Relaxed structures: La2CuIn7

One point defect at a time was put into La2CuIn7: In vacancy (site 2 of 5); In vacancy (site 3 of 5). The perfect cell has 30 atoms. Its lattice was held, and the atoms relaxed.

La2CuIn7 (P4mm), relaxed in r2SCAN:
{"group": "P4mm", "cell": {"a": 4.661, "c": 11.869}, "sites": [["Cu", "1a", 0, 0, 0.6393], ["In", "1a", 0, 0, 0.4279], ["In", "1b", 0.5, 0.5, 0.1261], ["In", "1b", 0.5, 0.5, 0.8957], ["In", "2c", 0, 0.5, 0.2732], ["In", "2c", 0, 0.5, 0.7437], ["La", "1a", 0, 0, 0.004], ["La", "1b", 0.5, 0.5, 0.5186]]}

La2CuIn7 (P4mm), relaxed in PBEsol:
{"group": "P4mm", "cell": {"a": 4.595, "c": 11.836}, "sites": [["Cu", "1a", 0, 0, 0.6386], ["In", "1a", 0, 0, 0.4291], ["In", "1b", 0.5, 0.5, 0.1249], ["In", "1b", 0.5, 0.5, 0.8955], ["In", "2c", 0, 0.5, 0.2738], ["In", "2c", 0, 0.5, 0.7428], ["La", "1a", 0, 0, 0.0059], ["La", "1b", 0.5, 0.5, 0.5182]]}

La2CuIn7 (P4mm), relaxed in r2SCAN+D3(BJ):
{"group": "P4mm", "cell": {"a": 4.628, "c": 11.818}, "sites": [["Cu", "1a", 0, 0, 0.6389], ["In", "1a", 0, 0, 0.4278], ["In", "1b", 0.5, 0.5, 0.1257], ["In", "1b", 0.5, 0.5, 0.8958], ["In", "2c", 0, 0.5, 0.2731], ["In", "2c", 0, 0.5, 0.7438], ["La", "1a", 0, 0, 0.0048], ["La", "1b", 0.5, 0.5, 0.5186]]}

A neutral In vacancy (site 2 of 5) in La2CuIn7 (P4mm), 30-atom cell, relaxed in r2SCAN:
{"group": "Cmm2", "cell": {"a": 6.592, "b": 19.776, "c": 11.869}, "sites": [["Cu", "2a", 0, 0, 0.6455], ["Cu", "4e", 0, 0.3363, 0.6483], ["In", "2a", 0, 0, 0.4282], ["In", "2b", 0, 0.5, 0.9494], ["In", "4c", 0.25, 0.25, 0.2859], ["In", "4c", 0.25, 0.25, 0.7487], ["In", "4e", 0, 0.1651, 0.1392], ["In", "4e", 0, 0.1673, 0.9046], ["In", "4e", 0, 0.3379, 0.4342], ["In", "8f", 0.226, 0.4245, 0.2608], ["In", "8f", 0.2432, 0.4203, 0.76], ["La", "2a", 0, 0, 0.0134], ["La", "2b", 0, 0.5, 0.5271], ["La", "4e", 0, 0.1649, 0.5241], ["La", "4e", 0, 0.3327, 0.0119]]}

A neutral In vacancy (site 2 of 5) in La2CuIn7 (P4mm), 30-atom cell, relaxed in PBEsol:
{"group": "Cmm2", "cell": {"a": 6.498, "b": 19.495, "c": 11.836}, "sites": [["Cu", "2a", 0, 0, 0.644], ["Cu", "4e", 0, 0.3371, 0.6469], ["In", "2a", 0, 0, 0.4278], ["In", "2b", 0, 0.5, 0.9557], ["In", "4c", 0.25, 0.25, 0.2868], ["In", "4c", 0.25, 0.25, 0.7472], ["In", "4e", 0, 0.1665, 0.1368], ["In", "4e", 0, 0.1674, 0.9039], ["In", "4e", 0, 0.3388, 0.4341], ["In", "8f", 0.2276, 0.4242, 0.2591], ["In", "8f", 0.2425, 0.4208, 0.7611], ["La", "2a", 0, 0, 0.0154], ["La", "2b", 0, 0.5, 0.5279], ["La", "4e", 0, 0.1653, 0.5245], ["La", "4e", 0, 0.332, 0.0144]]}

A neutral In vacancy (site 2 of 5) in La2CuIn7 (P4mm), 30-atom cell, relaxed in r2SCAN+D3(BJ):
{"group": "Cmm2", "cell": {"a": 6.546, "b": 19.637, "c": 11.818}, "sites": [["Cu", "2a", 0, 0, 0.6448], ["Cu", "4e", 0, 0.3364, 0.6476], ["In", "2a", 0, 0, 0.4278], ["In", "2b", 0, 0.5, 0.9511], ["In", "4c", 0.25, 0.25, 0.2857], ["In", "4c", 0.25, 0.25, 0.7487], ["In", "4e", 0, 0.1653, 0.1387], ["In", "4e", 0, 0.1673, 0.9047], ["In", "4e", 0, 0.338, 0.4338], ["In", "8f", 0.2262, 0.4245, 0.2604], ["In", "8f", 0.2429, 0.4204, 0.7605], ["La", "2a", 0, 0, 0.0142], ["La", "2b", 0, 0.5, 0.5268], ["La", "4e", 0, 0.165, 0.524], ["La", "4e", 0, 0.3327, 0.0131]]}

A neutral In vacancy (site 3 of 5) in La2CuIn7 (P4mm), 30-atom cell, relaxed in r2SCAN:
{"group": "Cmm2", "cell": {"a": 6.592, "b": 19.776, "c": 11.869}, "sites": [["Cu", "2a", 0, 0, 0.6376], ["Cu", "4e", 0, 0.3363, 0.6403], ["In", "2a", 0, 0, 0.4203], ["In", "2b", 0, 0.5, 0.9415], ["In", "4c", 0.25, 0.25, 0.278], ["In", "4c", 0.25, 0.25, 0.7407], ["In", "4e", 0, 0.1651, 0.1312], ["In", "4e", 0, 0.1673, 0.8967], ["In", "4e", 0, 0.3379, 0.4263], ["In", "8f", 0.226, 0.4245, 0.2528], ["In", "8f", 0.2433, 0.4203, 0.7521], ["La", "2a", 0, 0, 0.0054], ["La", "2b", 0, 0.5, 0.5191], ["La", "4e", 0, 0.1649, 0.5161], ["La", "4e", 0, 0.3327, 0.0039]]}

A neutral In vacancy (site 3 of 5) in La2CuIn7 (P4mm), 30-atom cell, relaxed in PBEsol:
{"group": "Cmm2", "cell": {"a": 6.498, "b": 19.495, "c": 11.836}, "sites": [["Cu", "2a", 0, 0, 0.636], ["Cu", "4e", 0, 0.3371, 0.6389], ["In", "2a", 0, 0, 0.4199], ["In", "2b", 0, 0.5, 0.9478], ["In", "4c", 0.25, 0.25, 0.2789], ["In", "4c", 0.25, 0.25, 0.7393], ["In", "4e", 0, 0.1665, 0.1288], ["In", "4e", 0, 0.1674, 0.8959], ["In", "4e", 0, 0.3388, 0.4262], ["In", "8f", 0.2276, 0.4242, 0.2511], ["In", "8f", 0.2425, 0.4208, 0.7532], ["La", "2a", 0, 0, 0.0074], ["La", "2b", 0, 0.5, 0.5199], ["La", "4e", 0, 0.1653, 0.5165], ["La", "4e", 0, 0.332, 0.0064]]}

A neutral In vacancy (site 3 of 5) in La2CuIn7 (P4mm), 30-atom cell, relaxed in r2SCAN+D3(BJ):
{"group": "Cmm2", "cell": {"a": 6.546, "b": 19.637, "c": 11.818}, "sites": [["Cu", "2a", 0, 0, 0.6369], ["Cu", "4e", 0, 0.3364, 0.6396], ["In", "2a", 0, 0, 0.4198], ["In", "2b", 0, 0.5, 0.9431], ["In", "4c", 0.25, 0.25, 0.2778], ["In", "4c", 0.25, 0.25, 0.7407], ["In", "4e", 0, 0.1653, 0.1307], ["In", "4e", 0, 0.1673, 0.8967], ["In", "4e", 0, 0.338, 0.4259], ["In", "8f", 0.2262, 0.4245, 0.2525], ["In", "8f", 0.2429, 0.4204, 0.7525], ["La", "2a", 0, 0, 0.0063], ["La", "2b", 0, 0.5, 0.5189], ["La", "4e", 0, 0.165, 0.516], ["La", "4e", 0, 0.3327, 0.0051]]}
